Relaxed surfaces of LiTi3S6 (P-3m1)

Miller indices refer to the conventional cell with roughly a = 3.4 Å, c = 21.3 Å. A slab's termination, or an adsorbate's site, needn't be the most stable one. Unless it was free, the lattice is the bulk crystal's, which may come from another functional.

A (0001) slab (1 Li, 6 S and 3 Ti atoms), relaxed in RPBE with the first 5 atoms held:
10
Lattice="3.4139 0 0 -1.7069 2.9565 0 0 0 29.4385" pbc="T T F"
S 0 1.971 5.958
Ti 0 0 7.365
S 1.707 0.986 8.892
Li 0 0 10.606
S 0 1.971 12.208
Ti 0 0 13.748
S 1.707 0.986 15.153
S 0 1.971 19.9
Ti 0 0 21.338
S 1.707 0.986 22.774

A (0001) slab with H added as an adsorbate (1 H, 4 Li, 24 S and 12 Ti atoms), relaxed in RPBE with the first 20 atoms held:
41
Lattice="6.8278 0 0 -3.4139 5.913 0 0 0 29.4385" pbc="T T F"
S 0 1.971 5.958
S 3.414 1.971 5.958
S -1.707 4.928 5.958
S 1.707 4.928 5.958
Ti 0 0 7.365
Ti 3.414 0 7.365
Ti -1.707 2.957 7.365
Ti 1.707 2.957 7.365
S 1.707 0.986 8.892
S 5.121 0.986 8.892
S 0 3.942 8.892
S 3.414 3.942 8.892
Li 0 0 10.606
Li 3.414 0 10.606
Li -1.707 2.957 10.606
Li 1.707 2.957 10.606
S 0 1.971 12.208
S 3.414 1.971 12.208
S -1.707 4.928 12.208
S 1.707 4.928 12.208
Ti 3.415 0 13.745
Ti -1.708 2.957 13.746
Ti 1.706 2.956 13.745
Ti -3.414 5.912 13.746
S 1.707 0.985 15.15
S -0.001 3.942 15.15
S 5.121 0.986 15.15
S 3.413 3.941 15.15
S 0.078 2.016 19.766
S 3.491 2.033 19.87
S -1.643 4.964 19.869
S 1.799 4.963 19.87
Ti 3.493 0.046 21.246
Ti 0.079 0.139 21.261
Ti -1.547 2.955 21.261
Ti 1.703 2.954 21.262
S 1.779 1.032 22.73
S 5.203 1.033 22.729
S 0.076 3.981 22.73
S 3.491 3.987 22.676
H 3.492 3.987 24.031

A (0001) slab with H added as an adsorbate (1 H, 4 Li, 24 S and 12 Ti atoms), relaxed in RPBE with the first 20 atoms held:
41
Lattice="6.8278 0 0 -3.4139 5.913 0 0 0 29.4385" pbc="T T F"
S 0 1.971 5.958
S 3.414 1.971 5.958
S -1.707 4.928 5.958
S 1.707 4.928 5.958
Ti 0 0 7.365
Ti 3.414 0 7.365
Ti -1.707 2.957 7.365
Ti 1.707 2.957 7.365
S 1.707 0.986 8.892
S 5.121 0.986 8.892
S 0 3.942 8.892
S 3.414 3.942 8.892
Li 0 0 10.606
Li 3.414 0 10.606
Li -1.707 2.957 10.606
Li 1.707 2.957 10.606
S 0 1.971 12.208
S 3.414 1.971 12.208
S -1.707 4.928 12.208
S 1.707 4.928 12.208
Ti 0 0 13.747
Ti 3.414 0 13.747
Ti -1.707 2.956 13.747
Ti 1.707 2.957 13.747
S 1.707 0.986 15.152
S 5.121 0.985 15.152
S 0 3.942 15.152
S 3.414 3.942 15.152
S -1.585 4.857 20.009
S 0.091 1.911 20.062
S 3.549 1.893 20.086
S 1.804 4.879 20.062
Ti -3.209 5.795 21.398
Ti -1.568 2.926 21.505
Ti 1.828 2.886 21.475
Ti 0.096 5.808 21.505
S 1.785 0.907 22.922
S 3.521 3.914 22.922
S 0.121 3.872 22.955
S 5.028 1.039 23.171
H 6.195 0.366 23.468

A (0001) slab with S added as an adsorbate (4 Li, 25 S and 12 Ti atoms), relaxed in RPBE with the first 20 atoms held:
41
Lattice="6.8278 0 0 -3.4139 5.913 0 0 0 29.4385" pbc="T T F"
S 0 1.971 5.958
S 3.414 1.971 5.958
S -1.707 4.928 5.958
S 1.707 4.928 5.958
Ti 0 0 7.365
Ti 3.414 0 7.365
Ti -1.707 2.957 7.365
Ti 1.707 2.957 7.365
S 1.707 0.986 8.892
S 5.121 0.986 8.892
S 0 3.942 8.892
S 3.414 3.942 8.892
Li 0 0 10.606
Li 3.414 0 10.606
Li -1.707 2.957 10.606
Li 1.707 2.957 10.606
S 0 1.971 12.208
S 3.414 1.971 12.208
S -1.707 4.928 12.208
S 1.707 4.928 12.208
Ti 0 0 13.747
Ti 3.414 0 13.747
Ti -1.707 2.957 13.747
Ti 1.707 2.956 13.747
S 1.707 0.986 15.151
S 5.121 0.986 15.151
S 0 3.942 15.151
S 3.414 3.942 15.151
S 0.012 1.522 20.024
S 3.401 1.522 20.024
S -1.707 4.5 20.024
S 1.707 4.486 19.975
Ti 1.707 2.568 21.419
Ti 0.046 5.445 21.419
Ti 3.368 5.445 21.419
Ti 5.121 2.515 21.456
S 5.121 0.538 22.879
S 0.005 3.503 22.879
S 3.409 3.503 22.879
S 1.707 0.544 22.95
S 1.707 0.542 24.912

A (0001) slab with S added as an adsorbate (4 Li, 25 S and 12 Ti atoms), relaxed in RPBE with the first 20 atoms held:
41
Lattice="6.8278 0 0 -3.4139 5.913 0 0 0 29.4385" pbc="T T F"
S 1.707 0.986 4.22
S 5.121 0.986 4.22
S 0 3.942 4.22
S 3.414 3.942 4.22
Ti 0 0 5.656
Ti 3.414 0 5.656
Ti -1.707 2.957 5.656
Ti 1.707 2.957 5.656
S 0 1.971 7.094
S 3.414 1.971 7.094
S -1.707 4.928 7.094
S 1.707 4.928 7.094
S 1.707 0.986 11.826
S 5.121 0.986 11.826
S 0 3.942 11.826
S 3.414 3.942 11.826
Ti 0 0 13.214
Ti 3.414 0 13.214
Ti -1.707 2.957 13.214
Ti 1.707 2.957 13.214
S -0.001 1.972 14.747
S 3.415 1.972 14.747
S -1.707 4.926 14.747
S 1.707 4.928 14.746
Li 0.009 0.006 16.439
Li 3.402 0.007 16.438
Li 1.706 2.945 16.439
Li 5.118 2.958 16.447
S 1.705 0.987 18.089
S 5.119 0.984 18.121
S 0.001 3.945 18.121
S 3.409 3.945 18.121
Ti 0.021 0.015 19.63
Ti 3.386 0.016 19.631
Ti 1.705 2.93 19.63
Ti 5.118 2.958 19.665
S -0.006 1.975 21.04
S 3.415 1.974 21.041
S -1.709 4.925 21.041
S 1.705 4.929 21.086
S 1.702 4.93 23.06

A (0001) slab (4 Li, 24 S and 12 Ti atoms), relaxed in RPBE with the first 20 atoms held:
40
Lattice="6.8278 0 0 -3.4139 5.913 0 0 0 29.4385" pbc="T T F"
S 0 1.971 5.958
S 3.414 1.971 5.958
S -1.707 4.928 5.958
S 1.707 4.928 5.958
Ti 0 0 7.365
Ti 3.414 0 7.365
Ti -1.707 2.957 7.365
Ti 1.707 2.957 7.365
S 1.707 0.986 8.892
S 5.121 0.986 8.892
S 0 3.942 8.892
S 3.414 3.942 8.892
Li 0 0 10.606
Li 3.414 0 10.606
Li -1.707 2.957 10.606
Li 1.707 2.957 10.606
S 0 1.971 12.208
S 3.414 1.971 12.208
S -1.707 4.928 12.208
S 1.707 4.928 12.208
Ti 0 0 13.747
Ti 3.414 0 13.747
Ti -1.707 2.956 13.747
Ti 1.707 2.956 13.747
S 1.707 0.985 15.151
S 5.121 0.985 15.151
S 0 3.942 15.151
S 3.414 3.942 15.151
S 0 1.236 19.957
S 3.414 1.236 19.957
S -1.707 4.193 19.957
S 1.707 4.193 19.955
Ti 1.707 2.222 21.397
Ti 5.121 2.221 21.391
Ti 0.001 5.177 21.397
Ti 3.413 5.177 21.397
S 1.707 0.251 22.832
S 5.121 0.251 22.832
S 0 3.207 22.832
S 3.414 3.207 22.832

A (0001) slab with C added as an adsorbate (1 C, 3 Li, 18 S and 9 Ti atoms), relaxed in RPBE with the first 21 atoms held:
31
Lattice="0 5.913 0 -5.1208 2.9565 0 0 0 29.4385" pbc="T T F"
S -1.707 0.986 4.22
S -3.414 3.942 4.22
S 0 3.942 4.22
Ti 0 0 5.656
Ti -1.707 2.957 5.656
Ti -3.414 5.913 5.656
S -3.414 1.971 7.094
S 0 1.971 7.094
S -1.707 4.928 7.094
S -1.707 0.986 11.826
S -3.414 3.942 11.826
S 0 3.942 11.826
Ti 0 0 13.214
Ti -1.707 2.957 13.214
Ti -3.414 5.913 13.214
S -3.414 1.971 14.73
S 0 1.971 14.73
S -1.707 4.928 14.73
Li 0 0 16.332
Li -1.707 2.957 16.332
Li -3.414 5.913 16.332
S -1.769 1.042 17.977
S -3.38 3.962 18.003
S -5.103 6.817 17.977
Ti -0.132 5.837 19.339
Ti -1.723 3.091 19.673
Ti -3.305 5.832 19.673
C -1.449 5.077 20.499
S -0.126 1.894 20.858
S -3.543 7.814 20.858
S -2.393 4.532 21.747

A (0001) slab (3 Li, 18 S and 9 Ti atoms), relaxed in RPBE with the first 21 atoms held:
30
Lattice="0 5.913 0 -5.1208 2.9565 0 0 0 29.4385" pbc="T T F"
S -1.707 0.986 4.22
S -3.414 3.942 4.22
S 0 3.942 4.22
Ti 0 0 5.656
Ti -1.707 2.957 5.656
Ti -3.414 5.913 5.656
S -3.414 1.971 7.094
S 0 1.971 7.094
S -1.707 4.928 7.094
S -1.707 0.986 11.826
S -3.414 3.942 11.826
S 0 3.942 11.826
Ti 0 0 13.214
Ti -1.707 2.957 13.214
Ti -3.414 5.913 13.214
S -3.414 1.971 14.73
S 0 1.971 14.73
S -1.707 4.928 14.73
Li 0 0 16.332
Li -1.707 2.957 16.332
Li -3.414 5.913 16.332
S -3.412 3.943 18.049
S -1.705 0.987 18.051
S -5.119 6.9 18.051
Ti -5.119 2.958 19.578
Ti -1.703 2.957 19.577
Ti -3.412 5.916 19.577
S -3.41 1.974 20.985
S -5.117 4.929 20.985
S -1.704 4.929 20.984

A (0001) slab (1 Li, 6 S and 3 Ti atoms), relaxed in r2SCAN with the first 5 atoms held:
10
Lattice="3.4139 0 0 -1.7069 2.9565 0 0 0 29.4053" pbc="T T F"
S 0 1.971 6.06
Ti 0 0 7.436
S 1.707 0.986 8.941
Li 0 0 10.59
S 0 1.971 12.205
Ti 0 0 13.716
S 1.707 0.986 15.089
S 0 1.971 18.202
Ti 0 0 19.61
S 1.707 0.986 21.015

A (0001) slab with H added as an adsorbate (1 H, 4 Li, 24 S and 12 Ti atoms), relaxed in r2SCAN with the first 20 atoms held:
41
Lattice="6.8278 0 0 -3.4139 5.913 0 0 0 29.4053" pbc="T T F"
S 0 1.971 6.06
S 3.414 1.971 6.06
S -1.707 4.928 6.06
S 1.707 4.928 6.06
Ti 0 0 7.436
Ti 3.414 0 7.436
Ti -1.707 2.957 7.436
Ti 1.707 2.957 7.436
S 1.707 0.986 8.941
S 5.121 0.986 8.941
S 0 3.942 8.941
S 3.414 3.942 8.941
Li 0 0 10.59
Li 3.414 0 10.59
Li -1.707 2.957 10.59
Li 1.707 2.957 10.59
S 0 1.971 12.205
S 3.414 1.971 12.205
S -1.707 4.928 12.205
S 1.707 4.928 12.205
Ti 3.414 0 13.715
Ti -1.708 2.957 13.714
Ti 1.707 2.957 13.714
Ti -3.414 5.912 13.714
S 1.706 0.985 15.089
S 5.12 0.985 15.089
S -0.001 3.942 15.089
S 3.413 3.942 15.087
S 0.018 1.981 18.132
S 3.432 2 18.232
S -1.705 4.929 18.232
S 1.741 4.929 18.232
Ti 3.433 0.011 19.573
Ti 0.019 0.105 19.6
Ti -1.606 2.92 19.6
Ti 1.644 2.92 19.599
S 1.722 0.997 21.035
S 5.142 0.997 21.035
S 0.017 3.949 21.035
S 3.431 3.952 20.986
H 3.429 3.951 22.329

A (0001) slab with H added as an adsorbate (1 H, 4 Li, 24 S and 12 Ti atoms), relaxed in r2SCAN with the first 20 atoms held:
41
Lattice="6.8278 0 0 -3.4139 5.913 0 0 0 29.4053" pbc="T T F"
S 1.707 0.986 5.899
S 5.121 0.986 5.899
S 0 3.942 5.899
S 3.414 3.942 5.899
Ti 0 0 7.303
Ti 3.414 0 7.303
Ti -1.707 2.957 7.303
Ti 1.707 2.957 7.303
S 0 1.971 8.712
S 3.414 1.971 8.712
S -1.707 4.928 8.712
S 1.707 4.928 8.712
S 1.707 0.986 11.826
S 5.121 0.986 11.826
S 0 3.942 11.826
S 3.414 3.942 11.826
Ti 0 0 13.196
Ti 3.414 0 13.196
Ti -1.707 2.957 13.196
Ti 1.707 2.957 13.196
S 0.002 1.972 14.705
S 3.412 1.972 14.705
S -1.707 4.928 14.703
S 1.707 4.926 14.705
Li -1.707 2.986 16.343
Li -3.388 5.898 16.343
Li -0.026 5.898 16.343
Li 1.707 2.957 16.373
S 5.121 0.986 17.904
S 1.707 0.977 18.009
S -0.007 3.946 18.009
S 3.421 3.946 18.009
Ti 3.523 0.063 19.472
Ti 6.719 0.063 19.472
Ti 5.121 2.83 19.472
Ti 1.707 2.957 19.479
S -1.707 4.928 20.781
S 0.008 1.975 20.887
S 3.406 1.975 20.887
S 1.707 4.919 20.887
H -1.707 4.928 22.127

A (0001) slab with S added as an adsorbate (4 Li, 25 S and 12 Ti atoms), relaxed in r2SCAN with the first 20 atoms held:
41
Lattice="6.8278 0 0 -3.4139 5.913 0 0 0 29.4053" pbc="T T F"
S 0 1.971 6.06
S 3.414 1.971 6.06
S -1.707 4.928 6.06
S 1.707 4.928 6.06
Ti 0 0 7.436
Ti 3.414 0 7.436
Ti -1.707 2.957 7.436
Ti 1.707 2.957 7.436
S 1.707 0.986 8.941
S 5.121 0.986 8.941
S 0 3.942 8.941
S 3.414 3.942 8.941
Li 0 0 10.59
Li 3.414 0 10.59
Li -1.707 2.957 10.59
Li 1.707 2.957 10.59
S 0 1.971 12.205
S 3.414 1.971 12.205
S -1.707 4.928 12.205
S 1.707 4.928 12.205
Ti 0.001 0 13.715
Ti 3.413 0 13.715
Ti -1.707 2.957 13.716
Ti 1.707 2.956 13.715
S 1.707 0.986 15.087
S 5.121 0.986 15.088
S 0 3.942 15.088
S 3.414 3.942 15.088
S 0.01 1.965 18.22
S 3.404 1.965 18.22
S -1.707 4.939 18.22
S 1.707 4.928 18.168
Ti -1.707 2.957 19.635
Ti 1.707 3.007 19.583
Ti 0.044 5.888 19.583
Ti 3.37 5.888 19.583
S 5.121 0.978 21.021
S 0.006 3.946 21.021
S 3.408 3.946 21.021
S 1.707 0.986 21.057
S 1.707 0.986 22.998

A (0001) slab with S added as an adsorbate (4 Li, 25 S and 12 Ti atoms), relaxed in r2SCAN with the first 20 atoms held:
41
Lattice="6.8278 0 0 -3.4139 5.913 0 0 0 29.4053" pbc="T T F"
S 1.707 0.986 5.899
S 5.121 0.986 5.899
S 0 3.942 5.899
S 3.414 3.942 5.899
Ti 0 0 7.303
Ti 3.414 0 7.303
Ti -1.707 2.957 7.303
Ti 1.707 2.957 7.303
S 0 1.971 8.712
S 3.414 1.971 8.712
S -1.707 4.928 8.712
S 1.707 4.928 8.712
S 1.707 0.986 11.826
S 5.121 0.986 11.826
S 0 3.942 11.826
S 3.414 3.942 11.826
Ti 0 0 13.196
Ti 3.414 0 13.196
Ti -1.707 2.957 13.196
Ti 1.707 2.957 13.196
S 0 1.97 14.703
S 3.414 1.971 14.702
S -1.708 4.928 14.703
S 1.708 4.928 14.703
Li 1.702 2.959 16.349
Li 6.824 0.002 16.363
Li -1.705 2.959 16.35
Li -0.002 5.91 16.35
S 1.708 0.987 17.995
S 5.117 0.987 17.994
S -0.001 3.943 17.956
S 3.413 3.94 17.995
Ti 6.827 0.001 19.516
Ti -1.681 2.973 19.478
Ti 1.677 2.974 19.478
Ti -0.001 5.882 19.478
S -0.001 1.967 20.862
S 3.413 1.971 20.883
S -1.713 4.931 20.861
S 1.71 4.931 20.862
S 3.414 1.971 22.833
